Relaxed structures: P42/mmc PtS(112) on P3221 SiO2(10-10)

2 cells of PtS(112) on 3 of SiO2(10-10), with [1-10] along [1-210]; the film is strained by +2.8% and −0.9% in the plane and −1.6% along its normal. The learned potential PET-MAD placed the film on the substrate, for up to three pairs of terminations. DFT then relaxed up to 6 Å on each side of the interface, with the rest of the substrate held and the rest of the film rigid, and the same atoms of each slab alone.

The interface (90 O, 48 Pt, 48 S and 45 Si atoms), relaxed in r2SCAN+rVV10:
231
Lattice="4.874 0 0 0 16.1483 0 0 0 57.6" pbc="T T F"
O 4.473 4.505 7.064
O 4.473 9.888 7.064
O 4.473 15.271 7.064
Si 4.843 3.753 8.316
Si 4.843 9.136 8.316
Si 4.843 14.519 8.316
O 4.135 2.419 8.857
O 4.135 7.802 8.857
O 4.135 13.184 8.857
O 1.075 4.196 9.411
O 1.075 9.578 9.411
O 1.075 14.961 9.411
O 2.128 1.178 10.002
O 2.128 6.56 10.002
O 2.128 11.943 10.002
Si 3.595 1.794 10.247
Si 3.595 7.177 10.247
Si 3.595 12.559 10.247
Si 1.16 5.38 10.523
Si 1.16 10.763 10.523
Si 1.16 16.146 10.523
O 4.555 0.599 10.754
O 4.555 5.982 10.754
O 4.555 11.364 10.754
O 3.562 2.972 11.35
O 3.562 8.355 11.35
O 3.562 13.738 11.35
O 1.696 4.76 11.906
O 1.696 10.143 11.906
O 1.696 15.526 11.906
Si 2.619 3.579 12.51
Si 2.619 8.961 12.51
Si 2.619 14.344 12.51
O 1.676 2.396 13.074
O 1.676 7.778 13.074
O 1.676 13.161 13.074
O 3.544 4.193 13.675
O 3.544 9.575 13.675
O 3.544 14.958 13.675
O 4.529 1.19 14.243
O 4.529 6.573 14.243
O 4.529 11.956 14.243
Si 1.132 1.794 14.469
Si 1.132 7.177 14.469
Si 1.132 12.56 14.469
Si 3.569 0 14.769
Si 3.569 5.383 14.769
Si 3.569 10.765 14.769
O 2.092 0.604 14.995
O 2.092 5.987 14.995
O 2.092 11.37 14.995
O 1.107 2.984 15.563
O 1.107 8.367 15.563
O 1.107 13.75 15.563
O 4.112 4.779 16.161
O 4.112 10.161 16.161
O 4.112 15.544 16.161
Si 0.173 3.588 16.729
Si 0.173 8.971 16.729
Si 0.173 14.354 16.729
O 4.112 2.398 17.298
O 4.112 7.781 17.298
O 4.112 13.164 17.298
O 1.107 4.193 17.896
O 1.107 9.575 17.896
O 1.107 14.958 17.896
O 2.092 1.19 18.464
O 2.092 6.573 18.464
O 2.092 11.956 18.464
Si 3.569 1.794 18.69
Si 3.569 7.177 18.69
Si 3.569 12.56 18.69
Si 1.132 0 18.99
Si 1.132 5.383 18.99
Si 1.132 10.765 18.99
O 4.529 0.604 19.216
O 4.529 5.987 19.216
O 4.529 11.37 19.216
O 3.544 2.984 19.784
O 3.544 8.367 19.784
O 3.544 13.75 19.784
O 1.675 4.779 20.382
O 1.675 10.161 20.382
O 1.675 15.544 20.382
Si 2.61 3.588 20.95
Si 2.61 8.971 20.95
Si 2.61 14.354 20.95
O 1.675 2.398 21.519
O 1.675 7.781 21.519
O 1.675 13.164 21.519
O 3.544 4.193 22.117
O 3.544 9.575 22.117
O 3.544 14.958 22.117
O 4.529 1.19 22.685
O 4.529 6.573 22.685
O 4.529 11.956 22.685
Si 1.132 1.794 22.911
Si 1.132 7.177 22.911
Si 1.132 12.56 22.911
Si 3.562 0.018 23.187
Si 3.576 5.391 23.208
Si 3.596 10.738 23.24
O 2.087 0.614 23.439
O 2.09 5.973 23.419
O 2.124 11.388 23.461
O 0.941 2.957 23.95
O 1.19 8.369 24.017
O 1.045 13.722 24.078
O 4.223 4.923 24.605
O 4.171 10.073 24.61
O 4.084 15.6 24.586
Si 0.278 3.735 25.169
Si 0.334 8.98 25.249
Si 0.129 14.444 25.216
O 1.681 4.201 25.826
O 3.985 13.337 25.825
O 4.5 7.724 25.979
O 4.128 2.882 26.081
O 1.303 9.712 26.358
O 0.904 15.166 26.435
O 1.951 1.315 26.936
O 1.926 12.213 26.952
Si 3.495 12.568 27.133
Si 2.016 4.905 27.227
Si 3.277 2.174 27.273
O 3.006 6.145 27.322
O 4.317 11.195 27.3
Si 4.459 6.868 27.369
Si 1.037 10.908 27.425
O 0.565 5.566 27.477
Si 0.879 0.209 27.572
O 4.375 1.076 27.757
O 2.622 3.579 28.112
O 3.77 13.456 28.51
O 4.756 7.858 28.589
S 0.109 13.38 29.644
Pt 1.283 15.408 29.67
Pt 1.318 11.106 29.754
S 2.451 1.206 29.933
S 2.414 9.184 29.856
Pt 1.372 3.217 30.066
S 0.168 5.199 30.091
Pt 1.145 7.274 30.075
Pt 3.738 8.859 31.73
S 0.01 10.889 31.732
Pt 3.79 12.919 31.661
S 2.537 14.871 31.732
Pt 3.719 0.73 31.762
S 4.872 2.768 31.789
Pt 3.687 4.775 31.828
S 2.566 6.84 31.781
S 0.142 0.327 33.647
S 0.133 8.459 33.644
Pt 1.328 10.457 33.601
S 2.514 12.473 33.589
Pt 1.252 2.37 33.679
S 2.393 4.396 33.696
Pt 1.299 6.441 33.676
Pt 1.325 14.47 33.652
S 2.561 1.963 35.532
Pt 3.726 3.98 35.531
S 0.013 5.999 35.532
Pt 3.724 8.018 35.531
S 2.561 10.037 35.532
Pt 3.726 12.055 35.531
S 0.013 14.073 35.532
Pt 3.724 16.093 35.531
Pt 1.287 1.527 37.416
S 0.124 3.546 37.417
Pt 1.289 5.563 37.416
S 2.45 7.582 37.417
Pt 1.287 9.601 37.416
S 0.124 11.62 37.417
Pt 1.289 13.637 37.416
S 2.45 15.656 37.417
S 0.013 1.091 39.302
Pt 3.724 3.11 39.301
S 2.561 5.129 39.302
Pt 3.726 7.146 39.301
S 0.013 9.165 39.302
Pt 3.724 11.184 39.301
S 2.561 13.203 39.302
Pt 3.726 15.221 39.301
Pt 1.289 0.655 41.187
S 2.45 2.674 41.187
Pt 1.287 4.693 41.186
S 0.124 6.712 41.187
Pt 1.289 8.729 41.187
S 2.45 10.748 41.187
Pt 1.287 12.768 41.186
S 0.124 14.786 41.187
S 2.561 0.221 43.072
Pt 3.726 2.238 43.072
S 0.013 4.257 43.072
Pt 3.724 6.276 43.072
S 2.561 8.295 43.072
Pt 3.726 10.312 43.072
S 0.013 12.331 43.072
Pt 3.724 14.351 43.072
S 0.124 1.804 44.957
Pt 1.289 3.821 44.957
S 2.45 5.84 44.957
Pt 1.287 7.859 44.957
S 0.124 9.878 44.957
Pt 1.289 11.896 44.957
S 2.45 13.914 44.957
Pt 1.287 15.934 44.957
Pt 3.69 1.371 46.803
S 2.579 3.408 46.829
Pt 3.762 5.407 46.801
S 4.872 7.446 46.832
Pt 3.69 9.445 46.803
S 2.579 11.482 46.829
Pt 3.762 13.482 46.801
S 4.872 15.52 46.832
S 2.408 0.949 48.683
S 0.164 4.985 48.683
S 2.408 9.023 48.683
S 0.164 13.059 48.683
Pt 1.353 3.006 48.793
Pt 1.225 7.04 48.794
Pt 1.353 11.08 48.793
Pt 1.225 15.114 48.794
Pt 3.935 0.337 50.211
Pt 3.508 4.371 50.207
Pt 3.935 8.412 50.211
Pt 3.508 12.445 50.207
S 4.78 2.435 50.529
S 2.669 6.471 50.532
S 4.78 10.509 50.529
S 2.669 14.545 50.532

The strained slab of P42/mmc PtS(112) alone (48 Pt and 48 S atoms), relaxed in r2SCAN+rVV10:
96
Lattice="4.874 0 0 0 16.1483 0 0 0 33.6" pbc="T T F"
S 2.346 1.3 6.476
S 0.182 5.337 6.476
S 2.346 9.374 6.476
S 0.182 13.411 6.476
Pt 1.435 3.364 6.777
Pt 1.094 7.401 6.777
Pt 1.435 11.438 6.777
Pt 1.094 15.475 6.777
Pt 3.76 0.763 8.247
Pt 3.643 4.801 8.248
Pt 3.76 8.838 8.248
Pt 3.643 12.875 8.248
S 4.83 2.825 8.341
S 2.574 6.862 8.341
S 4.83 10.899 8.341
S 2.574 14.936 8.341
S 0.12 0.387 10.207
Pt 1.214 2.43 10.233
S 2.41 4.424 10.207
Pt 1.315 6.467 10.234
S 0.12 8.462 10.207
Pt 1.214 10.504 10.233
S 2.41 12.498 10.207
Pt 1.315 14.541 10.234
S 2.538 1.993 12.087
Pt 3.703 4.01 12.086
S 4.864 6.029 12.087
Pt 3.701 8.048 12.086
S 2.538 10.067 12.087
Pt 3.703 12.084 12.086
S 4.864 14.103 12.087
Pt 3.701 16.122 12.086
Pt 1.264 1.557 13.972
S 0.101 3.576 13.972
Pt 1.266 5.593 13.972
S 2.427 7.612 13.972
Pt 1.264 9.631 13.972
S 0.101 11.65 13.972
Pt 1.266 13.667 13.972
S 2.427 15.686 13.972
S 4.864 1.121 15.857
Pt 3.701 3.14 15.857
S 2.538 5.159 15.857
Pt 3.703 7.176 15.857
S 4.864 9.195 15.857
Pt 3.701 11.214 15.857
S 2.538 13.233 15.857
Pt 3.703 15.25 15.857
Pt 1.266 0.685 17.742
S 2.427 2.704 17.742
Pt 1.264 4.723 17.742
S 0.101 6.742 17.742
Pt 1.266 8.759 17.742
S 2.427 10.778 17.742
Pt 1.264 12.797 17.742
S 0.101 14.816 17.742
S 2.538 0.251 19.627
Pt 3.703 2.268 19.627
S 4.864 4.287 19.627
Pt 3.701 6.306 19.627
S 2.538 8.325 19.627
Pt 3.703 10.342 19.627
S 4.864 12.361 19.627
Pt 3.701 14.38 19.627
S 0.101 1.834 21.512
Pt 1.266 3.851 21.512
S 2.427 5.87 21.512
Pt 1.264 7.889 21.512
S 0.101 9.908 21.512
Pt 1.266 11.925 21.512
S 2.427 13.944 21.512
Pt 1.264 15.963 21.512
Pt 3.667 1.401 23.359
S 2.556 3.437 23.385
Pt 3.74 5.437 23.356
S 4.849 7.475 23.387
Pt 3.667 9.475 23.359
S 2.556 11.511 23.385
Pt 3.74 13.511 23.356
S 4.849 15.549 23.387
S 2.385 0.978 25.239
S 0.142 5.015 25.238
S 2.385 9.052 25.239
S 0.142 13.089 25.238
Pt 1.33 3.036 25.349
Pt 1.202 7.069 25.349
Pt 1.33 11.11 25.349
Pt 1.202 15.143 25.349
Pt 3.912 0.367 26.766
Pt 3.485 4.4 26.762
Pt 3.912 8.441 26.766
Pt 3.485 12.474 26.762
S 4.757 2.464 27.084
S 2.646 6.5 27.087
S 4.757 10.538 27.084
S 2.646 14.574 27.087

The interface (90 O, 48 Pt, 48 S and 45 Si atoms), relaxed in r2SCAN+rVV10:
231
Lattice="4.874 0 0 0 16.1483 0 0 0 56" pbc="T T F"
O 0.984 3.945 6.819
O 0.984 9.328 6.819
O 0.984 14.711 6.819
O 2.753 0.761 7.058
O 2.753 6.143 7.058
O 2.753 11.526 7.058
Si 1.468 5.165 7.609
Si 1.468 10.547 7.609
Si 1.468 15.93 7.609
Si 3.839 1.584 7.826
Si 3.839 6.967 7.826
Si 3.839 12.349 7.826
O 0.406 1.032 7.915
O 0.406 6.415 7.915
O 0.406 11.797 7.915
O 3.558 2.802 8.771
O 3.558 8.185 8.771
O 3.558 13.568 8.771
O 1.97 4.863 9.173
O 1.97 10.246 9.173
O 1.97 15.629 9.173
Si 2.636 3.586 9.868
Si 2.636 8.969 9.868
Si 2.636 14.352 9.868
O 1.626 2.469 10.443
O 1.626 7.852 10.443
O 1.626 13.235 10.443
O 3.572 4.16 11.054
O 3.572 9.543 11.054
O 3.572 14.926 11.054
O 4.532 1.18 11.578
O 4.532 6.563 11.578
O 4.532 11.946 11.578
Si 1.129 1.802 11.822
Si 1.129 7.185 11.822
Si 1.129 12.568 11.822
Si 3.569 0 12.123
Si 3.569 5.383 12.123
Si 3.569 10.765 12.123
O 2.092 0.604 12.349
O 2.092 5.987 12.349
O 2.092 11.37 12.349
O 1.107 2.984 12.918
O 1.107 8.367 12.918
O 1.107 13.75 12.918
O 4.112 4.779 13.516
O 4.112 10.161 13.516
O 4.112 15.544 13.516
Si 0.173 3.588 14.084
Si 0.173 8.971 14.084
Si 0.173 14.354 14.084
O 4.112 2.398 14.652
O 4.112 7.781 14.652
O 4.112 13.164 14.652
O 1.107 4.193 15.25
O 1.107 9.575 15.25
O 1.107 14.958 15.25
O 2.092 1.19 15.818
O 2.092 6.573 15.818
O 2.092 11.956 15.818
Si 3.569 1.794 16.044
Si 3.569 7.177 16.044
Si 3.569 12.56 16.044
Si 1.132 0 16.344
Si 1.132 5.383 16.344
Si 1.132 10.765 16.344
O 4.529 0.604 16.57
O 4.529 5.987 16.57
O 4.529 11.37 16.57
O 3.544 2.984 17.139
O 3.544 8.367 17.139
O 3.544 13.75 17.139
O 1.675 4.779 17.737
O 1.675 10.161 17.737
O 1.675 15.544 17.737
Si 2.61 3.588 18.305
Si 2.61 8.971 18.305
Si 2.61 14.354 18.305
O 1.675 2.398 18.873
O 1.675 7.781 18.873
O 1.675 13.164 18.873
O 3.544 4.193 19.471
O 3.544 9.575 19.471
O 3.544 14.958 19.471
O 4.529 1.19 20.039
O 4.529 6.573 20.039
O 4.529 11.956 20.039
Si 1.132 1.794 20.265
Si 1.132 7.177 20.265
Si 1.132 12.56 20.265
Si 3.569 0 20.565
Si 3.569 5.383 20.565
Si 3.569 10.765 20.565
O 2.092 0.604 20.791
O 2.092 5.987 20.791
O 2.092 11.37 20.791
O 1.107 2.984 21.36
O 1.107 8.367 21.36
O 1.107 13.75 21.36
O 4.102 4.762 21.951
O 4.132 10.193 21.961
O 4.074 15.504 21.956
Si 0.182 8.991 22.51
Si 0.15 14.321 22.52
Si 0.224 3.642 22.557
O 4.087 7.793 22.995
O 4.182 13.045 23.067
O 4.213 2.532 23.335
O 1.219 4.384 23.597
O 1.115 9.552 23.698
O 1.044 14.944 23.695
O 2.196 1.072 24.228
O 2.064 6.805 24.344
Si 3.599 7.293 24.442
O 2.318 11.749 24.386
Si 3.736 12.491 24.517
Si 3.581 1.802 24.636
Si 1.141 5.534 24.736
Si 1.169 16.11 24.802
O 4.496 6.046 24.929
Si 1.265 10.639 24.879
O 4.624 0.664 25.137
O 4.751 11.406 25.167
O 3.793 8.589 25.425
O 3.667 13.785 25.476
O 3.223 2.873 25.8
O 1.623 4.924 26.133
O 1.737 15.389 26.133
O 1.71 9.87 26.258
Si 2.769 14.308 26.73
Si 2.104 3.53 26.782
Si 2.913 8.891 26.765
O 1.921 12.835 27.201
O 0.949 2.581 27.252
O 2.626 7.462 27.432
Pt 4.013 10.247 28.489
S 2.868 12.389 28.474
S 0.401 0.137 28.572
S 3.165 4.269 28.569
S 0.323 8.351 28.628
Pt 4.423 2.23 28.727
Pt 3.961 6.476 28.689
Pt 3.952 14.379 28.679
S 2.931 1.806 30.363
Pt 1.739 3.806 30.366
S 0.518 5.836 30.354
S 2.778 9.887 30.444
Pt 1.657 11.905 30.365
Pt 1.758 15.912 30.391
Pt 1.653 7.887 30.451
S 0.57 13.941 30.498
Pt 4.147 1.415 32.297
S 0.458 3.419 32.266
Pt 4.154 5.423 32.273
S 2.99 7.44 32.295
Pt 4.146 9.473 32.277
S 0.424 11.497 32.31
S 3.019 15.547 32.317
Pt 4.196 13.537 32.368
S 0.544 0.991 34.183
Pt 1.709 3.008 34.182
S 2.87 5.027 34.182
Pt 1.707 7.046 34.182
S 0.544 9.065 34.183
Pt 1.709 11.082 34.182
S 2.87 13.101 34.182
Pt 1.707 15.12 34.182
Pt 4.144 0.555 36.067
S 2.981 2.574 36.068
Pt 4.146 4.591 36.067
S 0.433 6.61 36.068
Pt 4.144 8.629 36.067
S 2.981 10.648 36.068
Pt 4.146 12.665 36.067
S 0.433 14.684 36.068
S 2.87 0.119 37.953
Pt 1.707 2.138 37.952
S 0.544 4.157 37.953
Pt 1.709 6.174 37.952
S 2.87 8.193 37.953
Pt 1.707 10.212 37.952
S 0.544 12.231 37.953
Pt 1.709 14.248 37.952
S 0.433 1.702 39.838
Pt 4.144 3.721 39.837
S 2.981 5.74 39.838
Pt 4.146 7.757 39.837
S 0.433 9.776 39.838
Pt 4.144 11.795 39.837
S 2.981 13.814 39.838
Pt 4.146 15.831 39.837
Pt 1.709 1.266 41.722
S 2.87 3.285 41.723
Pt 1.707 5.304 41.722
S 0.544 7.323 41.723
Pt 1.709 9.34 41.722
S 2.87 11.359 41.723
Pt 1.707 13.378 41.722
S 0.544 15.397 41.723
S 2.981 0.832 43.608
Pt 4.146 2.849 43.608
S 0.433 4.868 43.608
Pt 4.144 6.887 43.608
S 2.981 8.906 43.608
Pt 4.146 10.923 43.608
S 0.433 12.942 43.608
Pt 4.144 14.961 43.608
Pt 1.673 0.399 45.454
S 0.562 2.436 45.48
Pt 1.746 4.435 45.452
S 2.855 6.474 45.483
Pt 1.673 8.473 45.454
S 0.562 10.51 45.48
Pt 1.746 12.509 45.452
S 2.855 14.548 45.483
S 3.022 4.013 47.334
S 0.391 8.05 47.334
S 3.022 12.087 47.334
S 0.391 16.125 47.334
Pt 4.21 2.034 47.444
Pt 4.082 6.067 47.445
Pt 4.21 10.108 47.444
Pt 4.082 14.142 47.445
Pt 1.491 3.398 48.858
Pt 1.919 7.439 48.861
Pt 1.491 11.473 48.858
Pt 1.919 15.514 48.861
S 2.763 1.463 49.18
S 0.652 5.499 49.183
S 2.763 9.537 49.18
S 0.652 13.573 49.183
